Relaxed structures: P-6m2 ZrTe(10-11) on C2/m Zn2V2O7(110)

4 cells of ZrTe(10-11) on 3 of Zn2V2O7(110), with [1-10-1] along [1-1-2]; the film is strained by +4.2% and −2.0% in the plane and +0.1% along its normal. The learned potential PET-MAD placed the film on the substrate, for up to three pairs of terminations. DFT then relaxed up to 6 Å on each side of the interface, with the rest of the substrate held and the rest of the film rigid, and the same atoms of each slab alone.

The interface (84 O, 20 Te, 24 V, 24 Zn and 20 Zr atoms), relaxed in r2SCAN+rVV10:
172
Lattice="-5.7481 5.263 0 -9.1547 -5.263 0 0 0 44.8" pbc="T T F"
O -9.551 -2.874 6.65
O -10.332 2.389 6.65
O -5.364 2.389 6.65
O -12.2 0.078 6.782
O -7.232 0.078 6.782
O -2.264 0.078 6.782
Zn -13.123 -1.596 7.29
Zn -8.156 -1.596 7.29
Zn -3.188 -1.596 7.29
V -10.653 -3.842 7.505
V -11.433 1.421 7.505
V -6.466 1.421 7.505
O -11.812 -2.806 8.258
O -6.844 -2.806 8.258
O -7.625 2.457 8.258
O -9.705 -4.514 8.82
O -10.486 0.749 8.82
O -5.518 0.749 8.82
O -8.774 -1.314 9.144
O -3.807 -1.314 9.144
O -4.587 3.949 9.144
V -9.703 -0.212 10.03
V -4.735 -0.212 10.03
V -5.516 5.05 10.03
Zn -7.332 -2.493 10.286
Zn -8.112 2.77 10.286
Zn -3.144 2.77 10.286
O -8.001 -4.298 10.832
O -8.781 0.965 10.832
O -3.814 0.965 10.832
O -11.06 -0.949 10.863
O -6.092 -0.949 10.863
O -6.872 4.314 10.863
O -8.579 -1.501 11.691
O -3.611 -1.5 11.691
O -4.392 3.762 11.691
O -10.809 -3.398 11.83
O -11.589 1.865 11.83
O -6.622 1.865 11.83
Zn -12.277 0.043 12.237
Zn -7.309 0.043 12.237
Zn -2.341 0.043 12.237
V -9.89 -2.191 12.597
V -4.923 -2.191 12.597
V -5.703 3.072 12.597
O -10.809 -1.103 13.526
O -5.841 -1.103 13.526
O -6.622 4.16 13.526
O -9.012 -3.089 13.812
O -9.793 2.174 13.812
O -4.825 2.174 13.812
O -12.964 0.188 14.099
O -7.997 0.188 14.099
O -3.029 0.188 14.099
V -8.135 -3.987 15.027
V -8.915 1.276 15.027
V -3.948 1.276 15.027
Zn -11.496 -0.958 15.387
Zn -6.529 -0.958 15.387
Zn -7.309 4.305 15.387
O -7.216 -2.78 15.795
O -7.997 2.483 15.795
O -3.029 2.483 15.795
O -9.46 -4.669 15.951
O -10.24 0.594 15.951
O -5.273 0.594 15.951
O -12.752 0.036 16.705
O -7.784 0.036 16.705
O -2.817 0.036 16.705
O -10.028 -1.853 16.861
O -5.061 -1.853 16.861
O -5.841 3.409 16.861
Zn -10.716 -3.676 17.268
Zn -11.496 1.587 17.268
Zn -6.529 1.587 17.268
V -14.077 -0.646 17.628
V -9.11 -0.646 17.628
V -4.142 -0.646 17.628
O -9.248 -4.821 18.557
O -10.028 0.442 18.557
O -5.061 0.442 18.557
O -13.2 -1.544 18.843
O -8.232 -1.544 18.843
O -3.264 -1.544 18.843
O -6.436 -3.53 19.13
O -7.216 1.733 19.13
O -2.249 1.733 19.13
V -7.354 -2.442 20.059
V -8.135 2.82 20.059
V -3.167 2.821 20.059
Zn -10.716 0.587 20.419
Zn -5.748 0.587 20.419
Zn -0.78 0.587 20.419
O -6.318 -1.251 20.82
O -7.202 4.006 20.836
O -11.404 -1.273 20.853
O -4.478 2.127 20.996
O -8.664 -3.047 21.055
O -9.437 2.276 21.096
O -6.98 1.47 21.646
O -11.955 1.533 21.662
O -2.002 1.445 21.819
O -14.289 -0.243 21.867
O -9.412 -0.158 21.866
Zn -9.966 -2.023 22.116
Zn -5.753 3.185 22.124
Zn -5.031 -2.021 22.216
V -8.229 0.837 22.628
O -4.27 -0.211 22.669
V -13.164 0.796 22.661
V -2.943 0.763 23.079
O -7.506 -0.395 23.6
O -12.348 -0.337 23.651
O -8.717 2.088 23.803
O -8.079 -3.413 23.937
O -10.337 -2.28 24.004
O -1.873 -0.318 24.023
O -6.164 2.638 23.973
O -5.679 -2.465 24.087
O -3.538 1.966 24.247
V -7.128 -1.733 24.714
V -11.633 -1.593 24.76
Zn -5.279 1.158 24.807
V -7.594 3.387 24.803
Zn -10.176 1.77 25.124
Zn -8.331 -4.584 25.464
O -10.447 -0.064 25.53
O -6.069 -0.34 25.672
O -3.394 -1.9 25.895
O -8.248 -1.808 26.222
O -6.564 3.538 26.373
O -12.088 -1.824 26.555
Zr -10.052 -1.189 27.092
Zr -6.506 -1.152 27.441
Zr -4.769 3.998 27.405
Zr -2.485 -1.329 27.61
Te -10.042 -4.114 27.944
Te -12.076 1.23 27.93
Te -4.518 1.011 27.958
Te -8.314 1.076 28.042
Zr -8.166 -3.511 30.092
Zr -6.426 1.73 30.108
Zr -10.212 1.766 30.103
Zr -2.743 1.691 30.15
Te -10.084 -1.234 30.36
Te -4.626 4.02 30.399
Te -2.608 -1.257 30.513
Te -6.353 -1.231 30.453
Zr -11.946 -0.474 32.579
Zr -8.22 -0.474 32.579
Zr -4.494 -0.474 32.579
Zr -6.517 4.789 32.579
Te -8.121 -3.462 32.983
Te -10.143 1.801 32.983
Te -6.418 1.801 32.983
Te -2.692 1.801 32.983
Zr -9.999 -2.725 35.166
Zr -6.274 -2.725 35.166
Zr -8.296 2.538 35.166
Zr -4.57 2.538 35.166
Te -11.913 -0.428 35.463
Te -8.187 -0.428 35.463
Te -4.461 -0.428 35.463
Te -6.484 4.835 35.463
Zr -13.798 0.608 37.391
Zr -10.072 0.608 37.391
Zr -6.347 0.608 37.391
Zr -2.621 0.608 37.391
Te -9.946 -2.548 38.132
Te -6.221 -2.548 38.132
Te -8.243 2.715 38.132
Te -4.517 2.715 38.132

The strained slab of P-6m2 ZrTe(10-11) alone (20 Te and 20 Zr atoms), relaxed in r2SCAN+rVV10:
40
Lattice="-5.7481 5.263 0 -9.1547 -5.263 0 0 0 24" pbc="T T F"
Te -11.982 0.575 6.749
Te -8.256 0.575 6.749
Te -4.53 0.575 6.749
Te -0.805 0.575 6.749
Zr -10.088 -1.759 6.957
Zr -6.363 -1.759 6.957
Zr -8.384 3.504 6.957
Zr -4.659 3.503 6.957
Zr -8.125 -3.642 8.976
Zr -10.147 1.621 8.976
Zr -6.422 1.621 8.975
Zr -2.696 1.621 8.976
Te -10.03 -1.322 9.651
Te -6.304 -1.322 9.651
Te -2.579 -1.322 9.651
Te -4.601 3.941 9.651
Zr -11.905 -0.541 11.669
Zr -8.179 -0.541 11.669
Zr -4.454 -0.541 11.669
Zr -6.476 4.722 11.669
Te -8.08 -3.529 12.072
Te -10.103 1.734 12.072
Te -6.377 1.734 12.072
Te -2.651 1.734 12.072
Zr -9.959 -2.792 14.256
Zr -6.233 -2.792 14.256
Zr -8.255 2.471 14.256
Zr -4.53 2.471 14.256
Te -11.872 -0.495 14.553
Te -8.146 -0.495 14.553
Te -4.421 -0.495 14.553
Te -6.443 4.768 14.553
Zr -13.758 0.541 16.481
Zr -10.032 0.541 16.481
Zr -6.306 0.541 16.481
Zr -2.58 0.541 16.481
Te -9.906 -2.615 17.222
Te -6.18 -2.615 17.222
Te -8.202 2.648 17.222
Te -4.477 2.648 17.222
